Relaxed structures: Fm-3m Rh(110) on P2/c YTaO4(001)

8 cells of Rh(110) on 3 of YTaO4(001), with [1-10] along [010]; the film is strained by +1.2% and +1.0% in the plane and −0.4% along its normal. The learned potential PET-MAD placed the film on the substrate, for up to three pairs of terminations. DFT then relaxed up to 6 Å on each side of the interface, with the rest of the substrate held and the rest of the film rigid, and the same atoms of each slab alone.

The interface (O84Rh72Ta21Y21), relaxed in r2SCAN+rVV10:
198
Lattice="0 5.4317 0 -15.3247 0 0 0 0 43.2" pbc="T T F"
O -15.123 2.719 6.578
O -10.015 2.719 6.578
O -4.907 2.719 6.578
O -12.018 0.319 6.749
O -6.91 0.319 6.749
O -1.802 0.319 6.749
Ta -10.916 1.507 7.625
Ta -5.808 1.507 7.625
Ta -0.699 1.507 7.625
Y -13.495 4.14 7.668
Y -8.387 4.14 7.668
Y -3.278 4.14 7.668
O -14.704 0.375 8.377
O -9.596 0.375 8.377
O -4.487 0.375 8.377
O -12.231 2.471 8.717
O -7.123 2.471 8.717
O -2.015 2.471 8.717
O -14.879 2.992 9.188
O -9.77 2.992 9.188
O -4.662 2.992 9.188
O -12.284 5.033 9.442
O -7.175 5.033 9.442
O -2.067 5.033 9.442
Y -13.68 1.291 10.268
Y -8.571 1.291 10.268
Y -3.463 1.291 10.268
Ta -11.111 3.819 10.279
Ta -6.002 3.819 10.279
Ta -0.894 3.819 10.279
O -15.076 5.043 11.086
O -9.968 5.043 11.086
O -4.86 5.043 11.086
O -12.457 3.033 11.493
O -7.348 3.033 11.493
O -2.24 3.033 11.493
O -15.19 2.419 11.704
O -10.082 2.419 11.704
O -4.973 2.419 11.704
O -12.599 0.444 12.121
O -7.491 0.444 12.121
O -2.383 0.444 12.121
Ta -11.417 1.658 12.913
Ta -6.309 1.658 12.913
Ta -1.201 1.658 12.913
Y -13.971 4.16 12.913
Y -8.863 4.16 12.913
Y -3.755 4.16 12.913
O -10.236 0.444 13.706
O -5.127 0.444 13.706
O -0.019 0.444 13.706
O -12.748 2.378 14.188
O -7.64 2.378 14.188
O -2.532 2.378 14.188
O -10.387 3.053 14.268
O -5.279 3.053 14.268
O -0.17 3.053 14.268
O -12.9 4.988 14.75
O -7.791 4.988 14.75
O -2.683 4.988 14.75
Y -14.272 1.271 15.542
Y -9.164 1.271 15.542
Y -4.056 1.271 15.542
Ta -11.718 3.774 15.542
Ta -6.61 3.774 15.542
Ta -1.502 3.774 15.542
O -10.536 4.988 16.335
O -5.428 4.988 16.335
O -0.32 4.988 16.335
O -13.049 3.053 16.817
O -7.941 3.053 16.817
O -2.833 3.053 16.817
O -10.687 2.378 16.897
O -5.579 2.378 16.897
O -0.471 2.378 16.897
O -13.2 0.444 17.379
O -8.092 0.444 17.379
O -2.984 0.444 17.379
Ta -12.019 1.658 18.172
Ta -6.91 1.658 18.172
Ta -1.802 1.658 18.172
Y -14.573 4.16 18.172
Y -9.465 4.16 18.172
Y -4.356 4.16 18.172
O -10.837 0.444 18.964
O -5.729 0.444 18.964
O -0.621 0.444 18.964
O -13.355 2.413 19.399
O -8.25 2.416 19.383
O -3.139 2.415 19.382
O -10.975 3.024 19.573
O -5.867 3.02 19.603
O -0.763 3.063 19.564
O -13.483 5.023 20.012
O -8.356 5.034 20.017
O -3.287 5.037 20.007
Y -14.841 1.309 20.794
Y -9.758 1.286 20.828
Y -4.67 1.271 20.835
Ta -12.304 3.81 20.799
Ta -7.222 3.796 20.812
Ta -2.128 3.803 20.783
O -11.106 5 21.576
O -6.041 4.989 21.664
O -1.059 5.108 21.675
O -8.534 2.948 21.914
O -3.45 2.956 21.874
O -13.629 3.014 21.964
O -0.97 2.467 22.22
O -6.076 2.392 22.417
O -11.247 2.45 22.352
O -13.833 0.466 22.693
O -8.769 0.427 22.753
O -3.626 0.408 22.788
Ta -2.219 1.516 23.368
Y -15.103 4.216 23.384
Ta -7.454 1.532 23.496
Ta -12.615 1.667 23.517
Y -10.007 4.134 23.466
Y -4.836 4.114 23.491
O -11.551 0.214 24.11
O -6.365 0.17 24.275
O -1.033 0.463 24.346
O -2.878 2.981 24.302
O -8.319 2.961 24.384
O -13.834 2.742 24.496
Rh -15.186 0.217 26.127
Rh -11.275 0.209 26.121
Rh -7.362 0.2 26.098
Rh -11.295 2.896 26.077
Rh -3.595 0.198 26.195
Rh -15.034 2.894 26.167
Rh -7.373 2.908 26.151
Rh -3.609 2.893 26.194
Rh -9.364 1.554 27.346
Rh -13.174 1.542 27.414
Rh -5.495 1.539 27.406
Rh -1.671 1.558 27.439
Rh -13.161 4.271 27.379
Rh -9.348 4.263 27.351
Rh -5.503 4.26 27.411
Rh -1.675 4.261 27.404
Rh -15.089 0.182 28.714
Rh -11.249 0.186 28.692
Rh -7.437 0.194 28.687
Rh -15.064 2.915 28.739
Rh -11.248 2.907 28.75
Rh -7.444 2.898 28.711
Rh -3.59 2.907 28.735
Rh -3.593 0.186 28.768
Rh -13.165 1.543 30.08
Rh -9.338 1.546 30.067
Rh -5.521 1.547 30.081
Rh -1.67 1.551 30.096
Rh -13.165 4.268 30.079
Rh -9.339 4.267 30.066
Rh -5.519 4.26 30.082
Rh -1.669 4.262 30.09
Rh -15.086 0.189 31.406
Rh -11.255 0.189 31.406
Rh -7.424 0.189 31.406
Rh -3.593 0.189 31.406
Rh -15.086 2.905 31.406
Rh -11.255 2.905 31.406
Rh -7.424 2.905 31.406
Rh -3.593 2.905 31.406
Rh -13.17 1.547 32.693
Rh -9.339 1.547 32.693
Rh -5.508 1.547 32.693
Rh -1.677 1.547 32.693
Rh -13.17 4.263 32.693
Rh -9.339 4.263 32.693
Rh -5.508 4.263 32.693
Rh -1.677 4.263 32.693
Rh -15.082 0.19 34.058
Rh -11.251 0.19 34.058
Rh -7.42 0.19 34.058
Rh -3.588 0.19 34.058
Rh -15.082 2.906 34.058
Rh -11.251 2.906 34.058
Rh -7.42 2.906 34.058
Rh -3.588 2.906 34.058
Rh -13.167 1.544 35.413
Rh -9.336 1.544 35.413
Rh -5.505 1.544 35.413
Rh -1.673 1.544 35.413
Rh -13.167 4.26 35.413
Rh -9.336 4.26 35.413
Rh -5.505 4.26 35.413
Rh -1.673 4.26 35.413
Rh -15.082 0.185 36.597
Rh -11.251 0.185 36.597
Rh -7.419 0.185 36.597
Rh -3.588 0.185 36.597
Rh -15.082 2.901 36.597
Rh -11.251 2.901 36.597
Rh -7.419 2.901 36.597
Rh -3.588 2.901 36.597

The strained slab of Fm-3m Rh(110) alone (Rh72), relaxed in r2SCAN+rVV10:
72
Lattice="0 5.4317 0 -15.3247 0 0 0 0 24" pbc="T T F"
Rh -15.035 0.161 6.802
Rh -11.204 0.161 6.802
Rh -7.373 0.161 6.802
Rh -3.542 0.161 6.802
Rh -15.035 2.877 6.802
Rh -11.204 2.877 6.802
Rh -7.373 2.877 6.802
Rh -3.542 2.877 6.802
Rh -13.12 1.519 8.003
Rh -9.289 1.519 8.003
Rh -5.458 1.519 8.003
Rh -1.627 1.519 8.003
Rh -13.12 4.235 8.003
Rh -9.289 4.235 8.003
Rh -5.458 4.235 8.003
Rh -1.627 4.235 8.003
Rh -15.036 0.162 9.338
Rh -11.204 0.162 9.338
Rh -7.373 0.162 9.338
Rh -3.542 0.162 9.338
Rh -15.036 2.878 9.338
Rh -11.204 2.878 9.338
Rh -7.373 2.878 9.338
Rh -3.542 2.878 9.338
Rh -13.12 1.52 10.7
Rh -9.289 1.52 10.7
Rh -5.458 1.52 10.7
Rh -1.627 1.52 10.7
Rh -13.12 4.236 10.7
Rh -9.289 4.236 10.7
Rh -5.458 4.236 10.7
Rh -1.627 4.236 10.7
Rh -15.036 0.162 12.01
Rh -11.205 0.162 12.01
Rh -7.374 0.162 12.01
Rh -3.543 0.162 12.01
Rh -15.036 2.878 12.01
Rh -11.205 2.878 12.01
Rh -7.374 2.878 12.01
Rh -3.543 2.878 12.01
Rh -13.12 1.519 13.298
Rh -9.289 1.519 13.298
Rh -5.458 1.519 13.298
Rh -1.627 1.519 13.298
Rh -13.12 4.235 13.298
Rh -9.289 4.235 13.298
Rh -5.458 4.235 13.298
Rh -1.627 4.235 13.298
Rh -15.032 0.163 14.663
Rh -11.201 0.163 14.663
Rh -7.37 0.163 14.663
Rh -3.538 0.163 14.663
Rh -15.032 2.879 14.663
Rh -11.201 2.879 14.663
Rh -7.37 2.879 14.663
Rh -3.538 2.879 14.663
Rh -13.117 1.517 16.018
Rh -9.286 1.517 16.018
Rh -5.455 1.517 16.018
Rh -1.624 1.517 16.018
Rh -13.117 4.233 16.018
Rh -9.286 4.233 16.018
Rh -5.455 4.233 16.018
Rh -1.624 4.233 16.018
Rh -15.032 0.158 17.201
Rh -11.201 0.158 17.201
Rh -7.369 0.158 17.201
Rh -3.538 0.158 17.201
Rh -15.032 2.873 17.201
Rh -11.201 2.873 17.201
Rh -7.369 2.873 17.201
Rh -3.538 2.873 17.201
